Relaxed structures from a DFT study of an O vacancy near the interface of SiO2 on Si3N4

They can include metastable forms and reference structures, such as a clean host or a free molecule. Learned potentials proposed many of the starting structures, and made any amorphous part.

A periodic cell (H11N81O74Si97, charge +1, net moment 1 μB), relaxed in r2SCAN:
263
Lattice="11.3 0 0 0 11.3 0 0.0291 0.0511 25.4063" pbc="T T T"
O 8.415 9.048 0.008
O 6.181 10.208 0.065
O 11.043 3.028 0.236
O 10.638 10.634 0.173
O 9.038 5.944 0.333
Si 6.882 8.726 0.259
Si 3.184 9.695 0.278
Si 9.599 2.292 0.437
N 1.837 6.503 0.354
N 10.712 7.891 0.396
O 5.062 5.991 0.82
N 4.199 8.404 0.79
N 1.671 9.27 0.863
Si 2.185 1.259 0.953
N 3.567 11.289 1.049
Si 6.22 4.873 1.089
N 8.383 3.166 1.233
Si 5.492 11.048 1.218
Si 3.623 3.879 1.347
Si 10.034 6.642 1.41
N 6.321 1.119 1.554
N 9.387 0.952 1.659
O 2.914 2.467 1.698
Si 10.756 11.211 1.73
N 5.225 3.602 1.768
N 6.66 8.053 1.838
N 0.872 0.926 2.019
Si 7.881 1.652 2.003
N 11.231 5.504 1.97
Si 1.552 6.138 1.968
N 2.742 4.951 2.301
N 7.218 5.348 2.409
Si 5.05 8.451 2.351
Si 1.317 9.2 2.576
N 5.161 10.136 2.646
Si 5.626 2.214 2.742
Si 8.135 3.941 2.774
N 11.025 9.863 2.751
N 9.205 7.167 2.89
Si 7.451 6.992 2.961
H 10.267 9.229 2.978
Si 3.788 11.062 3.006
N 1.498 7.556 3.068
N 7.202 2.558 3.368
Si 11.038 4.626 3.45
H 3.574 7.088 3.516
N 2.422 10.176 3.505
N 4.429 1.282 3.658
Si 0.809 1.707 3.706
N 0.944 3.434 3.676
N 9.56 3.854 3.728
N 4.445 7.569 3.687
Si 2.436 4.258 3.84
H 9.859 1.918 4.056
N 10.564 1.238 4.315
Si 9.705 6.733 4.532
N 11.207 5.998 4.62
N 6.866 7.417 4.571
N 2.472 5.694 4.701
Si 1.378 6.929 4.74
N 2.043 1.144 4.805
N 3.487 3.548 4.973
Si 3.581 1.891 5.122
N 8.474 5.565 5.081
Si 1.929 10.727 5.107
H 7.495 2.42 5.215
Si 5.284 7.243 5.168
Si 9.072 4.032 5.459
N 0.367 10.412 5.637
Si 10.344 0.335 5.737
N 9.315 7.786 5.832
Si 7.833 6.858 5.916
N 8.145 2.691 5.955
Si 3.35 5.016 5.958
N 4.914 5.688 5.998
N 1.885 7.715 6.205
N 3.13 10.15 6.195
N 8.979 10.695 6.25
H 5.611 10.722 6.253
H 10.868 5.035 6.418
N 5.106 8.302 6.554
N 4.224 1.544 6.668
N 10.197 4.318 6.662
Si 3.393 8.538 6.808
Si 9.343 9.096 6.885
Si 4.37 11.129 6.91
N 10.794 0.874 7.272
N 2.306 5.174 7.348
Si 5.846 5.272 7.419
N 7.046 6.566 7.382
Si 0.385 10.648 7.361
Si 7.528 2.473 7.556
N 6.123 3.546 7.606
Si 1.848 6.796 7.744
N 7.745 9.172 7.729
Si 8.056 10.911 7.755
N 6.848 0.853 7.881
Si 6.375 8.149 7.866
N 10.798 9.29 7.929
N 1.661 0.185 8.134
Si 4.729 2.566 8.08
N 0.631 3.142 8.235
Si 10.293 3.766 8.249
N 3.199 7.682 8.312
Si 0.56 1.477 8.454
N 8.971 2.687 8.524
Si 1.991 4.051 8.615
N 4.298 10.793 8.609
N 4.945 5.537 8.825
N 3.323 3.107 8.869
N 0.591 6.955 8.92
Si 5.706 0.35 9.202
N 8.919 11.171 9.219
Si 0.265 8.617 9.305
Si 4.324 6.997 9.437
Si 2.662 10.931 9.405
N 5.644 8.129 9.462
N 10.231 4.855 9.566
H 5.279 4.95 9.582
Si 9.442 1.472 9.677
N 5.172 1.859 9.657
N 1.722 9.525 9.866
N 11.129 1.312 10.024
N 1.713 4.833 10.133
H 9.405 4.775 10.142
Si 0.249 5.739 10.179
N 6.473 10.63 10.297
Si 3.627 2.242 10.387
N 2.6 0.89 10.589
Si 8.055 11.162 10.698
Si 5.849 9.13 10.846
N 10.895 8.706 10.884
N 8.395 1.562 11.018
N 3.855 6.468 11.015
H 8.781 7.076 11.004
Si 2.915 4.986 11.335
Si 0.738 1.073 11.515
Si 1.157 9.273 11.473
N 3.651 3.437 11.694
Si 9.955 7.554 11.746
N 11.144 6.255 11.804
N 4.427 9.148 11.894
O 6.993 8.711 11.952
Si 3.721 7.611 12.294
N 0.92 10.729 12.288
N 8.628 10.74 12.282
N 2.008 8.019 12.411
Si 8.965 1.163 12.574
N 10.589 1.607 12.719
O 2.207 5.406 12.755
O 5.575 4.653 12.92
Si 1.119 6.605 12.903
Si 7.366 9.911 13.025
N 6.004 11.014 13.078
Si 4.456 3.488 13.258
N 9.566 8.13 13.328
Si 4.523 10.194 13.312
H 10.107 8.966 13.537
O 3.211 11.097 13.601
O 5.271 2.174 13.678
N 4.603 6.974 13.737
O 7.901 1.605 13.756
O 7.402 6.688 13.844
Si 1.621 10.782 13.821
Si 5.965 5.895 13.872
Si 6.387 1.088 14.021
Si 0.04 1.931 14.161
O 1.113 3.142 14.243
O 0.743 6.858 14.479
Si 8.339 7.875 14.494
O 3.543 3.75 14.64
O 0.881 0.62 14.689
O 1.386 9.446 14.704
N 7.493 9.374 14.676
N 4.76 9.441 14.884
Si 4.421 7.817 15.227
O 10.262 2.302 15.311
O 6.174 5.082 15.287
Si 2.175 3.35 15.438
Si 1.432 8.006 15.408
O 6.272 0.439 15.539
Si 6.169 10.091 15.624
O 2.938 7.575 15.793
O 8.945 7.612 15.976
O 2.312 1.966 16.382
O 5.462 7.244 16.383
O 1.523 4.478 16.479
Si 6.192 5.823 16.701
Si 10.236 2.077 16.883
O 10.346 5.675 16.905
O 0.74 8.176 16.868
O 8.671 1.888 17.19
O 5.919 9.814 17.243
O 11.252 0.89 17.321
Si 9.131 6.677 17.266
Si 1.566 0.864 17.363
Si 0.221 4.708 17.448
O 7.648 5.967 17.436
O 1.903 10.547 17.471
O 5.29 4.827 17.631
O 10.789 3.312 17.75
Si 1.132 9.213 18.05
O 7.056 0.374 18.522
Si 7.887 1.712 18.557
Si 5.832 10.677 18.593
O 9.521 7.451 18.665
O 11.003 9.647 18.691
O 2.125 1.409 18.832
O 6.826 2.921 18.814
O 4.519 0.345 18.855
Si 5.654 3.982 18.921
O 0.636 5.254 18.92
O 2.023 8.405 19.191
O 4.196 3.146 19.37
Si 3.572 1.446 19.47
Si 9.899 8.793 19.51
O 8.994 1.528 19.705
O 8.507 9.564 19.782
O 5.959 9.812 19.968
O 5.94 5.014 20.113
O 3.799 6.606 20.235
Si 0.725 5.045 20.51
Si 2.459 7.525 20.486
O 1.843 3.869 20.747
Si 3.334 3.397 20.944
Si 7.329 9.865 20.853
O 1.315 6.477 21.026
O 10.567 8.697 21.009
O 3.431 1.77 21.087
Si 4.899 5.775 21.089
Si 8.937 0.986 21.225
O 10.682 4.521 21.288
O 7.595 0.07 21.46
O 10.179 11.32 21.572
O 2.885 8.522 21.703
O 4.156 4.464 21.803
O 8.984 2.395 22.027
O 5.736 6.664 22.087
O 7.28 8.779 22.05
Si 10.784 9.912 22.088
O 1.057 10.257 22.341
Si 10.068 3.525 22.451
Si 6.851 7.479 22.919
Si 2.154 9.238 22.944
O 11.317 2.66 23.048
O 8.123 6.531 23.253
O 10.078 9.398 23.445
O 9.342 4.351 23.65
O 1.289 8.149 23.778
O 1.431 4.521 23.972
O 3.702 6.522 24.009
O 3.184 9.889 24.045
Si 0.822 3.031 24.389
Si 8.366 5.402 24.412
N 6.157 7.837 24.429
H 9.207 1.79 24.555
Si 2.583 5.477 24.649
O 1.85 1.819 24.841
O 6.945 4.825 24.988
Si 4.739 7.184 25.125
Si 9.982 9.31 25.052
O 3.499 4.256 25.195
Si 1.067 7.986 25.367

A periodic cell (H11N81O74Si97, charge +2), relaxed in HSE06:
263
Lattice="11.3 0 0 0 11.3 0 0.0291 0.0511 25.4063" pbc="T T T"
O 8.401 9.046 0.017
O 6.168 10.209 0.078
O 10.623 10.629 0.197
O 11.027 3.022 0.254
O 9.048 5.931 0.335
Si 6.867 8.728 0.264
Si 3.177 9.692 0.292
Si 9.584 2.289 0.447
N 1.827 6.506 0.378
N 10.703 7.896 0.419
O 5.063 5.982 0.822
N 4.196 8.403 0.797
N 1.667 9.268 0.884
Si 2.18 1.265 0.973
Si 6.221 4.863 1.086
N 3.555 11.289 1.073
N 8.364 3.159 1.246
Si 5.48 11.042 1.233
Si 3.619 3.881 1.363
Si 10.025 6.639 1.417
N 6.311 1.109 1.577
N 9.38 0.957 1.669
O 2.91 2.469 1.725
Si 10.746 11.213 1.743
N 5.222 3.598 1.778
N 6.647 8.052 1.844
N 0.868 0.924 2.036
Si 7.87 1.648 2.015
N 11.22 5.508 1.994
Si 1.54 6.138 1.989
N 2.73 4.948 2.318
N 7.212 5.345 2.41
Si 5.041 8.45 2.355
Si 1.305 9.203 2.589
N 5.142 10.133 2.659
Si 5.616 2.21 2.75
Si 8.119 3.937 2.78
N 11.016 9.867 2.771
N 9.189 7.167 2.893
Si 7.435 6.986 2.96
H 10.26 9.218 2.955
Si 3.771 11.063 3.009
N 1.483 7.558 3.088
N 7.191 2.553 3.38
Si 11.02 4.63 3.467
H 3.538 7.115 3.514
N 2.41 10.174 3.527
N 4.416 1.28 3.676
Si 0.796 1.705 3.704
N 0.921 3.431 3.69
N 9.541 3.856 3.744
N 4.422 7.567 3.687
Si 2.413 4.25 3.845
H 9.855 1.939 4.052
N 10.545 1.242 4.307
Si 9.678 6.736 4.529
N 11.181 6.003 4.639
N 6.837 7.414 4.568
N 2.44 5.684 4.712
Si 1.355 6.924 4.745
N 2.023 1.143 4.818
N 3.459 3.543 4.99
Si 3.561 1.886 5.127
N 8.448 5.574 5.077
Si 1.906 10.73 5.114
H 7.467 2.443 5.197
Si 5.257 7.235 5.161
Si 9.041 4.044 5.46
N 0.338 10.418 5.645
Si 10.314 0.333 5.712
N 9.281 7.792 5.83
Si 7.802 6.865 5.908
N 8.093 2.717 5.957
Si 3.325 5.012 5.96
N 4.886 5.686 6
N 1.871 7.707 6.215
N 3.084 10.154 6.237
N 8.943 10.708 6.24
H 10.822 5.06 6.408
H 5.555 10.688 6.414
N 5.072 8.294 6.55
N 4.179 1.545 6.695
N 10.156 4.346 6.671
Si 3.366 8.533 6.809
Si 9.301 9.108 6.871
Si 4.288 11.142 6.98
N 10.751 0.886 7.251
N 2.293 5.178 7.362
Si 5.81 5.282 7.418
N 7.016 6.568 7.376
Si 0.341 10.656 7.359
Si 7.477 2.495 7.548
N 6.072 3.551 7.633
Si 1.839 6.8 7.749
N 7.702 9.184 7.704
Si 7.995 10.919 7.726
Si 6.343 8.148 7.844
N 6.796 0.878 7.906
N 10.755 9.301 7.933
N 1.619 0.211 8.131
Si 4.688 2.563 8.1
N 0.585 3.171 8.258
Si 10.25 3.806 8.254
N 3.177 7.696 8.327
Si 0.523 1.507 8.394
N 8.929 2.72 8.51
Si 1.96 4.07 8.623
N 4.211 10.847 8.697
N 4.918 5.544 8.83
N 3.268 3.095 8.882
N 0.581 6.96 8.928
Si 5.666 0.371 9.236
N 8.877 11.179 9.178
Si 0.227 8.613 9.292
Si 4.312 7.01 9.435
Si 2.58 10.968 9.425
N 5.633 8.141 9.451
Si 9.397 1.474 9.6
N 10.216 4.868 9.59
H 5.285 4.979 9.587
N 5.094 1.86 9.707
N 1.677 9.55 9.86
N 11.082 1.278 9.959
H 9.371 4.844 10.141
N 1.706 4.839 10.151
Si 0.244 5.748 10.193
N 6.467 10.644 10.295
Si 3.553 2.285 10.41
N 2.398 0.984 10.657
Si 8.055 11.168 10.674
Si 5.875 9.127 10.835
N 10.891 8.679 10.888
N 8.433 1.565 10.995
N 3.864 6.471 11.019
H 8.786 7.036 11.033
Si 2.92 5.005 11.344
Si 0.641 0.854 11.362
Si 1.163 9.207 11.46
N 3.634 3.446 11.718
N 11.16 6.251 11.826
Si 9.958 7.531 11.765
O 7.053 8.727 11.912
N 4.474 9.135 11.896
N 8.7 10.74 12.235
Si 3.754 7.608 12.302
N 0.936 10.674 12.271
N 2.032 8.009 12.399
Si 9.069 1.151 12.507
N 10.778 1.581 12.605
O 2.225 5.41 12.771
O 5.578 4.68 12.911
Si 1.14 6.605 12.917
Si 7.44 9.907 13.002
N 6.079 11.017 13.05
Si 4.5 3.486 13.255
N 9.58 8.126 13.334
Si 4.601 10.188 13.299
O 3.26 11.072 13.521
O 5.38 2.194 13.617
H 10.151 8.931 13.565
O 8.023 1.595 13.697
N 4.624 6.991 13.743
O 7.412 6.704 13.848
Si 1.691 10.735 13.791
Si 5.98 5.907 13.88
Si 6.489 1.101 13.972
Si 0.114 1.886 14.137
O 1.148 3.115 14.235
O 0.789 6.871 14.491
Si 8.358 7.876 14.506
O 0.974 0.598 14.625
O 3.582 3.692 14.634
O 1.447 9.429 14.686
N 7.546 9.391 14.655
N 4.821 9.464 14.872
O 10.257 2.158 15.216
Si 4.472 7.842 15.233
O 6.188 5.086 15.282
Si 2.211 3.328 15.441
Si 1.484 8.006 15.428
O 6.363 0.469 15.489
Si 6.233 10.127 15.604
O 2.994 7.6 15.806
O 8.962 7.62 15.981
O 2.33 1.947 16.372
O 1.557 4.471 16.45
O 5.52 7.259 16.368
Si 6.226 5.826 16.7
Si 10.243 2.024 16.811
O 10.397 5.714 16.899
O 0.786 8.196 16.87
O 8.695 1.83 17.162
O 5.976 9.86 17.215
O 11.288 0.882 17.285
Si 9.161 6.685 17.271
Si 1.598 0.863 17.384
Si 0.243 4.697 17.411
O 7.687 5.957 17.418
O 1.928 10.551 17.498
O 10.774 3.309 17.593
O 5.318 4.842 17.63
Si 1.16 9.215 18.076
O 7.049 0.417 18.547
Si 7.921 1.727 18.547
Si 5.855 10.69 18.586
O 9.535 7.452 18.669
O 11.025 9.631 18.703
O 4.522 0.331 18.832
O 2.159 1.434 18.829
O 6.892 2.967 18.774
Si 5.694 3.994 18.917
O 0.648 5.152 18.906
O 2.052 8.402 19.199
O 4.25 3.135 19.371
Si 3.609 1.447 19.466
Si 9.91 8.79 19.523
O 9.019 1.538 19.699
O 8.517 9.557 19.78
O 5.978 9.811 19.945
O 5.965 5.028 20.105
O 3.815 6.603 20.254
Si 0.748 5.006 20.501
Si 2.47 7.513 20.495
O 1.889 3.858 20.757
Si 7.337 9.864 20.848
Si 3.379 3.387 20.946
O 1.316 6.456 20.978
O 10.565 8.699 21.023
O 3.475 1.761 21.079
Si 4.923 5.773 21.092
Si 8.949 0.985 21.218
O 10.709 4.492 21.285
O 7.607 0.07 21.443
O 10.183 11.315 21.571
O 2.865 8.503 21.724
O 4.202 4.451 21.799
O 8.996 2.389 22.024
O 7.27 8.782 22.046
O 5.748 6.658 22.096
Si 10.782 9.912 22.103
O 1.053 10.25 22.355
Si 10.074 3.519 22.455
Si 6.852 7.486 22.926
Si 2.143 9.231 22.962
O 11.315 2.661 23.072
O 8.122 6.544 23.269
O 10.075 9.406 23.461
O 9.336 4.357 23.634
O 1.279 8.151 23.803
O 1.42 4.523 24.008
O 3.69 6.517 24.033
O 3.17 9.886 24.063
Si 0.811 3.035 24.414
Si 8.368 5.403 24.411
N 6.148 7.841 24.434
H 9.188 1.795 24.562
Si 2.574 5.476 24.677
O 1.841 1.827 24.869
O 6.952 4.822 24.992
Si 4.737 7.178 25.134
Si 9.969 9.31 25.066
O 3.488 4.254 25.217
Si 1.058 7.987 25.389

A periodic cell (H11N81O74Si97, charge +1, net moment 1 μB), relaxed in HSE06:
263
Lattice="11.3 0 0 0 11.3 0 0.0291 0.0511 25.4063" pbc="T T T"
O 6.151 10.188 0.058
Si 6.843 8.697 0.219
O 10.597 10.612 0.208
O 11.019 2.994 0.263
O 9.014 5.921 0.335
Si 3.162 9.675 0.278
Si 9.573 2.273 0.444
N 1.807 6.499 0.379
N 10.683 7.887 0.419
O 5.029 5.976 0.831
N 4.183 8.394 0.792
N 1.652 9.26 0.881
Si 2.16 1.248 0.971
Si 6.185 4.859 1.096
N 3.542 11.274 1.068
N 8.356 3.144 1.248
Si 5.472 11.025 1.216
Si 3.591 3.87 1.358
Si 10.004 6.626 1.404
N 6.297 1.097 1.567
N 9.365 0.942 1.682
O 2.887 2.455 1.724
Si 10.728 11.197 1.749
N 5.193 3.587 1.782
N 6.634 8.033 1.818
N 0.853 0.906 2.044
Si 7.856 1.635 2.012
N 11.2 5.5 1.99
Si 1.522 6.13 1.983
N 2.709 4.938 2.318
Si 5.034 8.438 2.339
N 7.187 5.332 2.417
Si 1.295 9.195 2.584
N 5.139 10.121 2.648
Si 5.599 2.196 2.74
Si 8.102 3.924 2.773
N 11.005 9.854 2.78
Si 7.421 6.978 2.945
N 9.173 7.157 2.885
H 10.254 9.194 2.94
Si 3.765 11.049 2.994
N 1.473 7.55 3.086
N 7.173 2.541 3.375
Si 11.005 4.625 3.461
H 3.528 7.115 3.507
N 2.404 10.165 3.523
N 4.404 1.266 3.669
Si 0.786 1.698 3.699
N 0.905 3.426 3.693
N 9.524 3.854 3.743
N 4.415 7.562 3.68
Si 2.398 4.245 3.845
H 9.843 1.934 4.048
N 10.535 1.242 4.306
Si 9.668 6.735 4.519
N 11.171 6.001 4.634
N 6.829 7.414 4.557
N 2.429 5.678 4.712
Si 1.347 6.921 4.742
N 2.014 1.14 4.815
N 3.451 3.539 4.985
Si 3.554 1.881 5.119
N 8.441 5.577 5.08
Si 1.902 10.727 5.107
H 7.46 2.446 5.192
Si 5.25 7.235 5.152
Si 9.034 4.047 5.457
N 0.335 10.419 5.642
Si 10.312 0.334 5.709
N 9.274 7.799 5.819
Si 7.794 6.872 5.9
N 8.087 2.72 5.952
Si 3.321 5.009 5.954
N 4.881 5.686 5.996
N 1.869 7.706 6.21
N 3.082 10.155 6.231
N 8.94 10.712 6.235
H 10.816 5.063 6.398
H 5.553 10.689 6.409
N 5.07 8.295 6.543
N 4.177 1.547 6.687
N 10.154 4.348 6.666
Si 3.364 8.534 6.804
Si 9.299 9.111 6.863
Si 4.286 11.144 6.975
N 10.751 0.891 7.247
N 2.294 5.18 7.359
Si 5.805 5.288 7.415
N 7.011 6.574 7.37
Si 0.341 10.661 7.355
Si 7.476 2.5 7.544
N 6.071 3.556 7.629
Si 1.841 6.801 7.746
N 7.699 9.187 7.695
Si 7.993 10.922 7.722
Si 6.34 8.153 7.841
N 6.796 0.884 7.899
N 10.754 9.304 7.925
N 1.622 0.219 8.12
Si 4.686 2.565 8.094
N 0.588 3.178 8.254
Si 10.253 3.813 8.25
N 3.18 7.698 8.323
Si 0.527 1.513 8.387
N 8.931 2.726 8.5
Si 1.963 4.077 8.624
N 4.211 10.853 8.691
N 4.919 5.553 8.83
N 3.271 3.101 8.877
N 0.581 6.963 8.921
Si 5.667 0.376 9.23
N 8.879 11.18 9.168
Si 0.229 8.618 9.284
Si 4.316 7.02 9.439
N 5.636 8.152 9.449
Si 2.58 10.979 9.419
Si 9.403 1.474 9.584
N 10.222 4.874 9.59
H 5.284 4.985 9.585
N 5.096 1.865 9.7
N 1.68 9.557 9.844
N 11.086 1.278 9.947
N 1.715 4.852 10.148
H 9.386 4.834 10.151
Si 0.25 5.757 10.196
N 6.474 10.648 10.28
Si 3.559 2.298 10.411
N 2.4 0.998 10.646
Si 8.058 11.177 10.668
Si 5.882 9.138 10.839
N 10.897 8.684 10.876
N 8.438 1.576 10.974
N 3.877 6.486 11.024
H 8.796 7.039 11.022
Si 2.93 5.022 11.345
Si 0.641 0.862 11.359
Si 1.17 9.212 11.448
N 3.649 3.467 11.71
N 11.169 6.263 11.828
Si 9.963 7.54 11.761
O 7.066 8.742 11.909
N 4.485 9.154 11.899
N 8.707 10.759 12.226
Si 3.768 7.628 12.312
N 0.947 10.678 12.254
N 2.04 8.015 12.378
Si 9.076 1.171 12.489
N 10.784 1.594 12.586
O 2.232 5.421 12.768
Si 1.153 6.62 12.922
O 5.568 4.715 12.957
Si 7.45 9.926 13.004
N 6.094 11.043 13.024
Si 4.494 3.509 13.269
N 9.578 8.15 13.315
Si 4.62 10.22 13.302
H 10.166 8.944 13.549
O 3.272 11.1 13.489
O 5.38 2.213 13.584
O 8.021 1.641 13.656
N 4.635 7.039 13.758
Si 1.711 10.741 13.775
Si 6.497 1.132 13.945
Si 5.976 5.937 13.935
O 7.421 6.724 13.901
Si 0.103 1.87 14.138
O 1.123 3.105 14.259
O 0.825 6.89 14.496
Si 8.381 7.912 14.521
O 0.965 0.582 14.597
O 3.56 3.689 14.627
O 1.501 9.428 14.663
N 7.557 9.425 14.657
N 4.84 9.525 14.885
O 10.215 2.064 15.193
O 6.145 5.138 15.347
Si 4.5 7.903 15.25
Si 1.515 8.026 15.446
O 6.385 0.519 15.459
Si 2.21 3.281 15.462
Si 6.259 10.185 15.63
O 3.028 7.631 15.83
O 9.081 7.704 15.958
O 2.373 1.88 16.319
O 5.591 7.366 16.355
O 1.532 4.381 16.495
Si 6.277 5.928 16.746
Si 10.21 1.942 16.796
O 10.483 5.769 16.882
O 0.801 8.239 16.87
O 8.707 1.552 17.173
Si 9.254 6.747 17.243
O 6.056 9.978 17.241
O 0.045 0.913 17.288
Si 1.652 0.88 17.431
Si 0.198 4.635 17.423
O 7.778 6.059 17.352
O 10.579 3.327 17.497
O 1.954 10.559 17.53
O 5.428 5.073 17.791
Si 1.194 9.226 18.103
Si 7.917 1.769 18.552
O 4.579 2.788 18.642
O 7.204 3.219 18.636
Si 5.762 10.764 18.635
O 6.788 0.674 18.706
O 9.607 7.484 18.658
O 11.065 9.666 18.733
O 2.181 1.536 18.819
Si 5.743 3.891 18.833
O 4.323 0.158 18.895
O 0.575 5.001 18.942
O 2.049 8.343 19.201
Si 3.714 1.603 19.326
Si 9.942 8.815 19.527
O 8.998 1.475 19.711
O 8.537 9.565 19.769
O 5.999 9.797 19.922
O 5.72 4.619 20.269
O 3.772 6.494 20.275
Si 0.692 4.918 20.542
Si 2.448 7.42 20.488
Si 7.333 9.813 20.833
O 3.703 1.969 20.917
O 1.761 3.757 20.871
O 1.253 6.399 20.956
O 10.573 8.703 21.034
Si 8.923 0.943 21.228
Si 4.771 5.56 21.165
O 10.604 4.488 21.32
O 7.62 11.287 21.495
O 10.197 11.323 21.591
O 2.83 8.425 21.722
Si 2.99 3.182 21.754
O 8.941 2.344 22.047
O 7.232 8.678 21.986
O 3.932 4.49 22.07
O 5.718 6.504 22.057
Si 10.789 9.917 22.105
O 1.063 10.24 22.365
Si 10.008 3.485 22.467
Si 6.786 7.387 22.863
Si 2.137 9.19 22.943
O 11.261 2.638 23.086
O 8.08 6.489 23.264
O 10.074 9.405 23.46
O 9.285 4.295 23.683
O 1.252 8.136 23.803
O 1.362 4.526 24.038
O 3.652 6.525 24.042
O 3.163 9.846 24.052
Si 0.791 3.012 24.402
Si 8.328 5.372 24.417
N 6.115 7.806 24.394
H 9.169 1.758 24.574
Si 2.546 5.468 24.664
O 1.812 1.798 24.874
O 6.915 4.801 25.014
Si 4.712 7.165 25.124
Si 9.948 9.297 25.056
O 3.456 4.246 25.215
Si 1.038 7.977 25.385
O 8.408 9.074 25.401
